Relaxed structures from a DFT study of Au on Ga's site in GaP (F-43m)

They can include metastable forms and reference structures, such as a clean host or a free molecule. Learned potentials proposed many of the starting structures, and made any amorphous part.

A periodic cell (1 Au, 107 Ga and 108 P atoms, charge -1, net moment 1 μB), relaxed in HSE06:
216
Lattice="0 0 16.3558 0 16.3559 0 -16.3559 0 0" pbc="T T T"
Ga -0.003 -0.001 0.005
Ga -8.222 2.726 0
Ga -2.752 2.709 0.017
Ga -5.466 5.436 0.014
Ga -0.01 5.446 0.003
Ga -13.635 8.178 -0.001
Ga -8.18 8.175 0.001
Ga -2.728 8.172 0.002
Ga -10.903 10.903 0.001
Ga 0.001 10.905 0.001
Ga -13.619 13.638 0.007
Ga -2.73 13.625 0
Ga -5.493 16.316 0.026
P -9.591 1.397 1.328
P -6.825 14.903 1.344
P -4.124 1.349 1.377
P -14.991 1.362 1.364
P -12.291 4.113 1.36
P -6.83 4.071 1.369
P -1.373 4.08 1.366
P -15.005 6.819 1.361
P -9.544 6.812 1.363
P -4.092 6.809 1.365
P -12.27 9.539 1.362
P -6.814 9.538 1.362
P -1.358 9.534 1.361
P -4.07 12.243 1.361
P -14.991 12.271 1.362
P -9.534 12.262 1.351
P -12.251 15.004 1.356
P -1.37 14.993 1.365
Ga -13.615 0.002 2.724
Au -8.137 0.041 2.684
Ga -10.902 2.738 2.687
Ga -0.003 2.721 2.727
Ga -8.182 5.443 2.73
Ga -2.731 5.447 2.732
Ga -13.643 5.462 2.722
Ga -10.905 8.176 2.726
Ga -5.453 8.175 2.728
Ga 0 8.18 2.726
Ga -13.623 10.912 2.724
Ga -8.176 10.907 2.725
Ga -2.716 10.893 2.724
Ga -5.453 13.616 2.697
Ga -0.002 13.633 2.726
Ga -10.866 13.654 2.719
Ga -2.746 16.351 2.731
Ga -5.494 2.699 2.765
P -12.251 1.37 4.078
P -1.37 1.36 4.088
P -14.993 4.087 4.089
P -9.543 4.082 4.091
P -4.094 4.087 4.093
P -12.271 6.816 4.089
P -6.816 6.813 4.09
P -1.361 6.814 4.09
P -14.99 9.546 4.088
P -9.54 9.54 4.088
P -4.085 9.537 4.09
P -12.252 12.279 4.08
P -6.807 12.26 4.089
P -1.365 12.269 4.089
P -14.99 14.997 4.085
P -9.502 14.98 4.104
P -4.112 14.993 4.089
P -6.826 1.381 4.179
Ga -10.867 0.007 5.429
Ga -0.002 0 5.449
Ga -13.62 2.72 5.443
Ga -10.9 5.447 5.445
Ga -13.628 8.181 5.45
Ga -16.354 10.911 5.449
Ga -10.899 10.91 5.448
Ga -13.618 13.637 5.445
Ga -2.739 13.639 5.443
Ga -5.453 0.028 5.466
Ga -2.73 2.725 5.456
Ga -8.155 2.755 5.48
Ga -16.354 5.449 5.452
Ga -5.45 5.453 5.458
Ga -8.178 8.176 5.452
Ga -2.722 8.178 5.453
Ga -5.452 10.901 5.45
Ga -8.166 13.627 5.456
P -14.991 1.364 6.811
P -9.535 1.375 6.82
P -4.07 1.364 6.839
P -12.267 4.089 6.814
P -6.81 4.121 6.848
P -1.362 4.09 6.816
P -14.992 6.817 6.813
P -9.543 6.816 6.816
P -4.084 6.818 6.818
P -12.266 9.546 6.811
P -6.813 9.538 6.817
P -1.359 9.544 6.814
P -14.986 12.273 6.809
P -9.536 12.261 6.821
P -4.089 12.267 6.815
P -12.253 15.002 6.804
P -6.807 14.993 6.822
P -1.365 14.992 6.812
Ga -13.624 0.002 8.171
Ga -8.176 0.001 8.175
Ga -2.716 0.002 8.188
Ga -10.903 2.725 8.179
Ga -5.448 2.73 8.182
Ga 0.001 2.725 8.176
Ga -13.629 5.452 8.174
Ga -8.179 5.468 8.195
Ga -2.725 5.45 8.18
Ga -10.905 8.181 8.174
Ga -5.45 8.177 8.18
Ga 0.001 8.179 8.177
Ga -13.628 10.908 8.174
Ga -8.176 10.901 8.181
Ga -2.725 10.906 8.175
Ga -16.354 13.632 8.171
Ga -10.899 13.634 8.172
Ga -5.451 13.631 8.181
P -12.27 1.364 9.543
P -6.814 1.364 9.543
P -1.358 1.365 9.548
P -14.995 4.091 9.539
P -9.543 4.092 9.545
P -4.086 4.09 9.548
P -12.269 6.818 9.537
P -1.362 6.816 9.541
P -14.992 9.543 9.538
P -9.543 9.541 9.541
P -4.085 9.541 9.54
P -12.266 12.27 9.536
P -6.813 12.264 9.544
P -1.358 12.268 9.537
P -14.991 14.994 9.535
P -9.541 14.994 9.542
P -4.085 14.992 9.545
P -6.812 6.822 9.552
Ga -10.905 0 10.906
Ga 0 0 10.902
Ga -13.636 2.727 10.904
Ga -8.18 2.725 10.907
Ga -2.728 2.724 10.91
Ga -5.453 5.448 10.91
Ga -10.908 5.454 10.903
Ga -0.002 5.451 10.905
Ga -13.631 8.179 10.902
Ga -8.18 8.18 10.901
Ga -2.727 8.176 10.906
Ga -10.905 10.908 10.901
Ga -5.45 10.901 10.905
Ga 0.001 10.905 10.903
Ga -13.628 13.632 10.9
Ga -8.178 13.63 10.905
Ga -2.722 13.628 10.904
Ga -5.453 16.354 10.906
P -15.005 1.365 12.263
P -9.544 1.363 12.269
P -4.092 1.361 12.273
P -12.274 4.093 12.262
P -6.817 4.086 12.272
P -1.366 4.089 12.271
P -14.995 6.816 12.265
P -9.545 6.822 12.26
P -4.088 6.812 12.27
P -12.269 9.544 12.264
P -6.812 9.529 12.26
P -1.362 9.54 12.266
P -14.992 12.268 12.264
P -9.543 12.266 12.266
P -4.084 12.263 12.264
P -12.271 14.992 12.266
P -6.816 14.992 12.269
P -1.36 14.992 12.267
Ga -13.643 0.004 13.62
Ga -10.912 2.73 13.628
Ga -5.466 2.712 13.645
Ga -0.01 2.723 13.636
Ga -2.733 5.445 13.637
Ga -13.636 5.451 13.631
Ga -8.185 5.46 13.622
Ga -10.908 8.179 13.628
Ga -5.453 8.171 13.634
Ga -0.002 8.176 13.631
Ga -13.629 10.907 13.63
Ga -8.178 10.887 13.614
Ga -2.725 10.902 13.631
Ga -16.354 13.63 13.632
Ga -10.9 13.637 13.635
Ga -5.45 13.623 13.628
Ga -2.73 16.35 13.634
Ga -8.182 16.352 13.639
P -12.291 1.366 14.969
P -6.83 1.357 15.01
P -1.373 1.36 15.001
P -15.002 4.089 14.992
P -9.55 4.108 14.973
P -4.097 4.082 15
P -12.274 6.82 14.989
P -6.817 6.809 14.996
P -1.366 6.811 14.993
P -14.995 9.543 14.99
P -9.543 9.537 14.99
P -4.086 9.533 14.991
P -6.81 12.233 14.961
P -12.267 12.268 14.993
P -1.361 12.266 14.992
P -14.993 14.993 14.995
P -9.543 14.991 14.999
P -4.093 14.989 14.994
Ga -10.902 0.039 16.343
Ga -8.155 13.603 16.327
Ga -13.631 2.729 16.352
Ga -10.912 5.454 16.352
Ga -5.448 10.899 16.352

A periodic cell (1 Au, 107 Ga and 108 P atoms, net moment 2 μB), relaxed in HSE06:
216
Lattice="0 0 16.3558 0 16.3559 0 -16.3559 0 0" pbc="T T T"
Ga -8.177 2.725 0
Ga -13.629 8.176 0.002
Ga -8.181 8.181 -0.001
Ga -2.725 8.177 0
Ga -16.351 10.903 0.005
Ga -10.894 10.894 0.005
Ga -13.606 13.606 0.015
Ga -8.176 13.629 0.002
Ga -10.902 16.351 0.005
P -14.954 1.334 1.401
P -9.539 1.362 1.364
P -4.08 1.367 1.351
P -12.272 4.081 1.364
P -6.813 4.089 1.362
P -1.366 4.079 1.351
P -14.994 6.812 1.362
P -9.541 6.811 1.363
P -4.089 6.813 1.362
P -12.262 9.534 1.365
P -6.811 9.541 1.363
P -1.361 9.539 1.364
P -14.983 12.254 1.373
P -9.534 12.262 1.366
P -4.081 12.273 1.364
P -12.253 14.983 1.373
P -6.812 14.994 1.362
P -1.335 14.956 1.4
Ga -2.711 0.006 2.711
Ga -10.904 2.722 2.726
Ga -5.446 2.723 2.72
Ga -0.005 2.71 2.711
Ga -13.632 5.449 2.724
Ga -8.177 5.449 2.725
Ga -2.722 5.445 2.72
Ga -16.354 8.176 2.727
Ga -10.902 8.173 2.728
Ga -5.448 8.177 2.725
Ga -13.623 10.894 2.733
Ga -8.173 10.902 2.728
Ga -2.721 10.904 2.726
Ga -16.341 13.608 2.747
Ga -10.893 13.623 2.733
Ga -5.449 13.632 2.724
Ga -13.606 16.341 2.748
Ga -8.176 16.354 2.727
P -12.251 1.361 4.104
P -6.812 1.363 4.086
P -1.359 1.359 4.09
P -14.992 4.081 4.083
P -9.541 4.088 4.088
P -4.087 4.087 4.086
P -12.267 6.81 4.089
P -6.815 6.815 4.087
P -1.363 6.812 4.086
P -14.99 9.535 4.093
P -9.539 9.539 4.09
P -4.088 9.541 4.088
P -12.262 12.262 4.094
P -6.81 12.267 4.089
P -1.36 12.252 4.104
P -14.983 14.983 4.101
P -9.534 14.99 4.094
P -4.081 14.992 4.083
Ga -5.448 0.003 5.449
Ga -8.177 2.725 5.449
Ga -2.725 2.725 5.45
Ga -0.002 5.448 5.449
Ga -5.451 5.451 5.448
Ga -2.725 8.177 5.449
Ga -13.63 2.721 5.452
Ga -10.904 5.449 5.452
Ga -13.628 8.173 5.454
Ga -8.176 8.176 5.452
Ga -16.351 10.895 5.461
Ga -10.9 10.9 5.455
Ga -5.449 10.904 5.452
Ga -13.623 13.623 5.462
Ga -8.173 13.628 5.454
Ga -2.721 13.63 5.452
Ga -16.351 16.351 5.453
Ga -10.895 16.351 5.461
P -14.992 1.362 6.817
P -9.539 1.364 6.817
P -4.088 1.363 6.814
P -12.268 4.088 6.815
P -6.817 4.091 6.81
P -1.363 4.088 6.814
P -14.993 6.811 6.815
P -9.542 6.815 6.814
P -4.091 6.817 6.81
P -12.266 9.539 6.817
P -6.815 9.542 6.814
P -1.364 9.539 6.817
P -14.99 12.263 6.821
P -9.539 12.266 6.817
P -4.088 12.268 6.814
P -12.263 14.99 6.821
P -6.811 14.993 6.815
P -1.361 14.992 6.817
Ga -8.181 0.001 8.175
Ga -2.725 0 8.179
Ga -10.907 2.725 8.179
Ga -5.455 2.728 8.172
Ga 0 2.725 8.179
Ga -13.631 5.448 8.179
Ga -8.18 5.452 8.176
Ga -2.728 5.455 8.172
Ga -10.904 8.176 8.18
Ga -5.452 8.18 8.176
Ga -0.001 8.181 8.175
Ga -13.628 10.902 8.183
Ga -8.176 10.904 8.179
Ga -2.725 10.907 8.179
Ga -16.354 13.629 8.18
Ga -10.902 13.628 8.183
Ga -5.448 13.631 8.179
Ga -13.629 16.354 8.18
P -12.27 1.363 9.544
P -6.825 1.367 9.53
P -1.365 1.365 9.542
P -14.994 4.089 9.543
P -9.546 4.091 9.539
P -4.095 4.095 9.531
P -12.269 6.815 9.541
P -6.818 6.818 9.538
P -1.367 6.825 9.531
P -14.993 9.541 9.545
P -9.542 9.542 9.541
P -4.091 9.546 9.539
P -12.267 12.267 9.546
P -6.814 12.269 9.541
P -1.363 12.27 9.544
P -14.994 14.994 9.544
P -9.541 14.993 9.545
P -4.089 14.994 9.543
Ga -10.907 0.002 10.908
Ga -5.467 0.004 10.888
Ga -0.002 0.002 10.908
Ga -13.636 2.722 10.911
Ga -8.184 2.728 10.9
Ga -2.734 2.734 10.895
Ga -10.908 5.451 10.904
Ga -5.456 5.456 10.9
Ga -0.004 5.467 10.889
Ga -13.631 8.176 10.907
Ga -8.18 8.18 10.904
Ga -2.728 8.184 10.9
Ga -10.904 10.904 10.907
Ga -5.451 10.908 10.904
Ga -0.002 10.907 10.908
Ga -13.632 13.632 10.907
Ga -8.176 13.631 10.907
Ga -2.722 13.636 10.911
P -4.119 1.375 12.237
P -1.375 4.118 12.237
P -15.005 1.366 12.278
P -9.542 1.363 12.268
P -12.27 4.087 12.269
P -6.825 4.095 12.26
P -14.994 6.813 12.267
P -9.546 6.817 12.265
P -4.095 6.825 12.26
P -12.268 9.541 12.268
P -6.817 9.546 12.265
P -1.363 9.542 12.268
P -14.992 12.273 12.275
P -9.541 12.268 12.268
P -4.087 12.27 12.269
P -12.272 14.992 12.275
P -6.813 14.994 12.267
P -1.366 15.005 12.278
Ga -13.644 0.005 13.645
Ga -8.177 0 13.631
Ga -2.752 0.034 13.605
Ga -10.906 2.725 13.631
Ga -5.461 2.735 13.621
Ga -0.035 2.75 13.606
Ga -13.636 5.445 13.634
Ga -8.184 5.456 13.628
Ga -2.734 5.461 13.621
Ga -10.907 8.177 13.631
Ga -5.455 8.184 13.628
Ga 0 8.177 13.631
Ga -13.629 10.904 13.634
Ga -8.177 10.906 13.631
Ga -2.725 10.906 13.631
Ga -10.904 13.629 13.634
Ga -5.446 13.636 13.633
Ga -0.005 13.645 13.646
P -1.433 1.431 14.926
P -12.265 1.359 14.997
P -6.814 1.365 14.991
P -15.005 4.079 14.99
P -9.542 4.088 14.993
P -4.119 4.119 14.981
P -12.27 6.812 14.993
P -6.825 6.825 14.989
P -1.365 6.814 14.991
P -14.992 9.539 14.994
P -9.539 9.539 14.992
P -4.088 9.542 14.993
P -12.251 12.251 14.995
P -6.812 12.27 14.993
P -1.359 12.266 14.997
P -14.953 14.954 15.023
P -9.539 14.992 14.994
P -4.08 15.005 14.989
Au -0.057 0.059 16.296
Ga -2.752 2.752 16.322
Ga -5.448 0.002 16.354
Ga -13.644 2.711 16.35
Ga -10.907 5.448 16.353
Ga -0.002 5.448 16.354
Ga -5.468 5.468 16.352
Ga -5.448 10.907 16.353
Ga -2.711 13.644 16.35

The perfect supercell (108 Ga and 108 P atoms), relaxed in DD-r2SCAN:
216
Lattice="0 0 16.3558 0 16.3559 0 -16.3559 0 0" pbc="T T T"
Ga -10.904 0 0
Ga -5.452 0 0
Ga 0 0 0
Ga -13.63 2.726 0
Ga -8.178 2.726 0
Ga -2.726 2.726 0
Ga -10.904 5.452 0
Ga -5.452 5.452 0
Ga 0 5.452 0
Ga -13.63 8.178 0
Ga -8.178 8.178 0
Ga -2.726 8.178 0
Ga -10.904 10.904 0
Ga -5.452 10.904 0
Ga 0 10.904 0
Ga -13.63 13.63 0
Ga -8.178 13.63 0
Ga -2.726 13.63 0
P -14.993 1.363 1.363
P -9.541 1.363 1.363
P -4.089 1.363 1.363
P -12.267 4.089 1.363
P -6.815 4.089 1.363
P -1.363 4.089 1.363
P -14.993 6.815 1.363
P -9.541 6.815 1.363
P -4.089 6.815 1.363
P -12.267 9.541 1.363
P -6.815 9.541 1.363
P -1.363 9.541 1.363
P -14.993 12.267 1.363
P -9.541 12.267 1.363
P -4.089 12.267 1.363
P -12.267 14.993 1.363
P -6.815 14.993 1.363
P -1.363 14.993 1.363
Ga -13.63 0 2.726
Ga -8.178 0 2.726
Ga -2.726 0 2.726
Ga -10.904 2.726 2.726
Ga -5.452 2.726 2.726
Ga 0 2.726 2.726
Ga -13.63 5.452 2.726
Ga -8.178 5.452 2.726
Ga -2.726 5.452 2.726
Ga -10.904 8.178 2.726
Ga -5.452 8.178 2.726
Ga 0 8.178 2.726
Ga -13.63 10.904 2.726
Ga -8.178 10.904 2.726
Ga -2.726 10.904 2.726
Ga -10.904 13.63 2.726
Ga -5.452 13.63 2.726
Ga 0 13.63 2.726
P -12.267 1.363 4.089
P -6.815 1.363 4.089
P -1.363 1.363 4.089
P -14.993 4.089 4.089
P -9.541 4.089 4.089
P -4.089 4.089 4.089
P -12.267 6.815 4.089
P -6.815 6.815 4.089
P -1.363 6.815 4.089
P -14.993 9.541 4.089
P -9.541 9.541 4.089
P -4.089 9.541 4.089
P -12.267 12.267 4.089
P -6.815 12.267 4.089
P -1.363 12.267 4.089
P -14.993 14.993 4.089
P -9.541 14.993 4.089
P -4.089 14.993 4.089
Ga -10.904 0 5.452
Ga -5.452 0 5.452
Ga 0 0 5.452
Ga -13.63 2.726 5.452
Ga -8.178 2.726 5.452
Ga -2.726 2.726 5.452
Ga -10.904 5.452 5.452
Ga -5.452 5.452 5.452
Ga 0 5.452 5.452
Ga -13.63 8.178 5.452
Ga -8.178 8.178 5.452
Ga -2.726 8.178 5.452
Ga -10.904 10.904 5.452
Ga -5.452 10.904 5.452
Ga 0 10.904 5.452
Ga -13.63 13.63 5.452
Ga -8.178 13.63 5.452
Ga -2.726 13.63 5.452
P -14.993 1.363 6.815
P -9.541 1.363 6.815
P -4.089 1.363 6.815
P -12.267 4.089 6.815
P -6.815 4.089 6.815
P -1.363 4.089 6.815
P -14.993 6.815 6.815
P -9.541 6.815 6.815
P -4.089 6.815 6.815
P -12.267 9.541 6.815
P -6.815 9.541 6.815
P -1.363 9.541 6.815
P -14.993 12.267 6.815
P -9.541 12.267 6.815
P -4.089 12.267 6.815
P -12.267 14.993 6.815
P -6.815 14.993 6.815
P -1.363 14.993 6.815
Ga -13.63 0 8.178
Ga -8.178 0 8.178
Ga -2.726 0 8.178
Ga -10.904 2.726 8.178
Ga -5.452 2.726 8.178
Ga 0 2.726 8.178
Ga -13.63 5.452 8.178
Ga -8.178 5.452 8.178
Ga -2.726 5.452 8.178
Ga -10.904 8.178 8.178
Ga -5.452 8.178 8.178
Ga 0 8.178 8.178
Ga -13.63 10.904 8.178
Ga -8.178 10.904 8.178
Ga -2.726 10.904 8.178
Ga -10.904 13.63 8.178
Ga -5.452 13.63 8.178
Ga 0 13.63 8.178
P -12.267 1.363 9.541
P -6.815 1.363 9.541
P -1.363 1.363 9.541
P -14.993 4.089 9.541
P -9.541 4.089 9.541
P -4.089 4.089 9.541
P -12.267 6.815 9.541
P -6.815 6.815 9.541
P -1.363 6.815 9.541
P -14.993 9.541 9.541
P -9.541 9.541 9.541
P -4.089 9.541 9.541
P -12.267 12.267 9.541
P -6.815 12.267 9.541
P -1.363 12.267 9.541
P -14.993 14.993 9.541
P -9.541 14.993 9.541
P -4.089 14.993 9.541
Ga -10.904 0 10.904
Ga -5.452 0 10.904
Ga 0 0 10.904
Ga -13.63 2.726 10.904
Ga -8.178 2.726 10.904
Ga -2.726 2.726 10.904
Ga -10.904 5.452 10.904
Ga -5.452 5.452 10.904
Ga 0 5.452 10.904
Ga -13.63 8.178 10.904
Ga -8.178 8.178 10.904
Ga -2.726 8.178 10.904
Ga -10.904 10.904 10.904
Ga -5.452 10.904 10.904
Ga 0 10.904 10.904
Ga -13.63 13.63 10.904
Ga -8.178 13.63 10.904
Ga -2.726 13.63 10.904
P -14.993 1.363 12.267
P -9.541 1.363 12.267
P -4.089 1.363 12.267
P -12.267 4.089 12.267
P -6.815 4.089 12.267
P -1.363 4.089 12.267
P -14.993 6.815 12.267
P -9.541 6.815 12.267
P -4.089 6.815 12.267
P -12.267 9.541 12.267
P -6.815 9.541 12.267
P -1.363 9.541 12.267
P -14.993 12.267 12.267
P -9.541 12.267 12.267
P -4.089 12.267 12.267
P -12.267 14.993 12.267
P -6.815 14.993 12.267
P -1.363 14.993 12.267
Ga -13.63 0 13.63
Ga -8.178 0 13.63
Ga -2.726 0 13.63
Ga -10.904 2.726 13.63
Ga -5.452 2.726 13.63
Ga 0 2.726 13.63
Ga -13.63 5.452 13.63
Ga -8.178 5.452 13.63
Ga -2.726 5.452 13.63
Ga -10.904 8.178 13.63
Ga -5.452 8.178 13.63
Ga 0 8.178 13.63
Ga -13.63 10.904 13.63
Ga -8.178 10.904 13.63
Ga -2.726 10.904 13.63
Ga -10.904 13.63 13.63
Ga -5.452 13.63 13.63
Ga 0 13.63 13.63
P -12.267 1.363 14.993
P -6.815 1.363 14.993
P -1.363 1.363 14.993
P -14.993 4.089 14.993
P -9.541 4.089 14.993
P -4.089 4.089 14.993
P -12.267 6.815 14.993
P -6.815 6.815 14.993
P -1.363 6.815 14.993
P -14.993 9.541 14.993
P -9.541 9.541 14.993
P -4.089 9.541 14.993
P -12.267 12.267 14.993
P -6.815 12.267 14.993
P -1.363 12.267 14.993
P -14.993 14.993 14.993
P -9.541 14.993 14.993
P -4.089 14.993 14.993

The perfect supercell (108 Ga and 108 P atoms), relaxed in HISS:
216
Lattice="0 0 16.3558 0 16.3559 0 -16.3559 0 0" pbc="T T T"
Ga -10.904 0 0
Ga -5.452 0 0
Ga 0 0 0
Ga -13.63 2.726 0
Ga -8.178 2.726 0
Ga -2.726 2.726 0
Ga -10.904 5.452 0
Ga -5.452 5.452 0
Ga 0 5.452 0
Ga -13.63 8.178 0
Ga -8.178 8.178 0
Ga -2.726 8.178 0
Ga -10.904 10.904 0
Ga -5.452 10.904 0
Ga 0 10.904 0
Ga -13.63 13.63 0
Ga -8.178 13.63 0
Ga -2.726 13.63 0
P -14.993 1.363 1.363
P -9.541 1.363 1.363
P -4.089 1.363 1.363
P -12.267 4.089 1.363
P -6.815 4.089 1.363
P -1.363 4.089 1.363
P -14.993 6.815 1.363
P -9.541 6.815 1.363
P -4.089 6.815 1.363
P -12.267 9.541 1.363
P -6.815 9.541 1.363
P -1.363 9.541 1.363
P -14.993 12.267 1.363
P -9.541 12.267 1.363
P -4.089 12.267 1.363
P -12.267 14.993 1.363
P -6.815 14.993 1.363
P -1.363 14.993 1.363
Ga -13.63 0 2.726
Ga -8.178 0 2.726
Ga -2.726 0 2.726
Ga -10.904 2.726 2.726
Ga -5.452 2.726 2.726
Ga 0 2.726 2.726
Ga -13.63 5.452 2.726
Ga -8.178 5.452 2.726
Ga -2.726 5.452 2.726
Ga -10.904 8.178 2.726
Ga -5.452 8.178 2.726
Ga 0 8.178 2.726
Ga -13.63 10.904 2.726
Ga -8.178 10.904 2.726
Ga -2.726 10.904 2.726
Ga -10.904 13.63 2.726
Ga -5.452 13.63 2.726
Ga 0 13.63 2.726
P -12.267 1.363 4.089
P -6.815 1.363 4.089
P -1.363 1.363 4.089
P -14.993 4.089 4.089
P -9.541 4.089 4.089
P -4.089 4.089 4.089
P -12.267 6.815 4.089
P -6.815 6.815 4.089
P -1.363 6.815 4.089
P -14.993 9.541 4.089
P -9.541 9.541 4.089
P -4.089 9.541 4.089
P -12.267 12.267 4.089
P -6.815 12.267 4.089
P -1.363 12.267 4.089
P -14.993 14.993 4.089
P -9.541 14.993 4.089
P -4.089 14.993 4.089
Ga -10.904 0 5.452
Ga -5.452 0 5.452
Ga 0 0 5.452
Ga -13.63 2.726 5.452
Ga -8.178 2.726 5.452
Ga -2.726 2.726 5.452
Ga -10.904 5.452 5.452
Ga -5.452 5.452 5.452
Ga 0 5.452 5.452
Ga -13.63 8.178 5.452
Ga -8.178 8.178 5.452
Ga -2.726 8.178 5.452
Ga -10.904 10.904 5.452
Ga -5.452 10.904 5.452
Ga 0 10.904 5.452
Ga -13.63 13.63 5.452
Ga -8.178 13.63 5.452
Ga -2.726 13.63 5.452
P -14.993 1.363 6.815
P -9.541 1.363 6.815
P -4.089 1.363 6.815
P -12.267 4.089 6.815
P -6.815 4.089 6.815
P -1.363 4.089 6.815
P -14.993 6.815 6.815
P -9.541 6.815 6.815
P -4.089 6.815 6.815
P -12.267 9.541 6.815
P -6.815 9.541 6.815
P -1.363 9.541 6.815
P -14.993 12.267 6.815
P -9.541 12.267 6.815
P -4.089 12.267 6.815
P -12.267 14.993 6.815
P -6.815 14.993 6.815
P -1.363 14.993 6.815
Ga -13.63 0 8.178
Ga -8.178 0 8.178
Ga -2.726 0 8.178
Ga -10.904 2.726 8.178
Ga -5.452 2.726 8.178
Ga 0 2.726 8.178
Ga -13.63 5.452 8.178
Ga -8.178 5.452 8.178
Ga -2.726 5.452 8.178
Ga -10.904 8.178 8.178
Ga -5.452 8.178 8.178
Ga 0 8.178 8.178
Ga -13.63 10.904 8.178
Ga -8.178 10.904 8.178
Ga -2.726 10.904 8.178
Ga -10.904 13.63 8.178
Ga -5.452 13.63 8.178
Ga 0 13.63 8.178
P -12.267 1.363 9.541
P -6.815 1.363 9.541
P -1.363 1.363 9.541
P -14.993 4.089 9.541
P -9.541 4.089 9.541
P -4.089 4.089 9.541
P -12.267 6.815 9.541
P -6.815 6.815 9.541
P -1.363 6.815 9.541
P -14.993 9.541 9.541
P -9.541 9.541 9.541
P -4.089 9.541 9.541
P -12.267 12.267 9.541
P -6.815 12.267 9.541
P -1.363 12.267 9.541
P -14.993 14.993 9.541
P -9.541 14.993 9.541
P -4.089 14.993 9.541
Ga -10.904 0 10.904
Ga -5.452 0 10.904
Ga 0 0 10.904
Ga -13.63 2.726 10.904
Ga -8.178 2.726 10.904
Ga -2.726 2.726 10.904
Ga -10.904 5.452 10.904
Ga -5.452 5.452 10.904
Ga 0 5.452 10.904
Ga -13.63 8.178 10.904
Ga -8.178 8.178 10.904
Ga -2.726 8.178 10.904
Ga -10.904 10.904 10.904
Ga -5.452 10.904 10.904
Ga 0 10.904 10.904
Ga -13.63 13.63 10.904
Ga -8.178 13.63 10.904
Ga -2.726 13.63 10.904
P -14.993 1.363 12.267
P -9.541 1.363 12.267
P -4.089 1.363 12.267
P -12.267 4.089 12.267
P -6.815 4.089 12.267
P -1.363 4.089 12.267
P -14.993 6.815 12.267
P -9.541 6.815 12.267
P -4.089 6.815 12.267
P -12.267 9.541 12.267
P -6.815 9.541 12.267
P -1.363 9.541 12.267
P -14.993 12.267 12.267
P -9.541 12.267 12.267
P -4.089 12.267 12.267
P -12.267 14.993 12.267
P -6.815 14.993 12.267
P -1.363 14.993 12.267
Ga -13.63 0 13.63
Ga -8.178 0 13.63
Ga -2.726 0 13.63
Ga -10.904 2.726 13.63
Ga -5.452 2.726 13.63
Ga 0 2.726 13.63
Ga -13.63 5.452 13.63
Ga -8.178 5.452 13.63
Ga -2.726 5.452 13.63
Ga -10.904 8.178 13.63
Ga -5.452 8.178 13.63
Ga 0 8.178 13.63
Ga -13.63 10.904 13.63
Ga -8.178 10.904 13.63
Ga -2.726 10.904 13.63
Ga -10.904 13.63 13.63
Ga -5.452 13.63 13.63
Ga 0 13.63 13.63
P -12.267 1.363 14.993
P -6.815 1.363 14.993
P -1.363 1.363 14.993
P -14.993 4.089 14.993
P -9.541 4.089 14.993
P -4.089 4.089 14.993
P -12.267 6.815 14.993
P -6.815 6.815 14.993
P -1.363 6.815 14.993
P -14.993 9.541 14.993
P -9.541 9.541 14.993
P -4.089 9.541 14.993
P -12.267 12.267 14.993
P -6.815 12.267 14.993
P -1.363 12.267 14.993
P -14.993 14.993 14.993
P -9.541 14.993 14.993
P -4.089 14.993 14.993
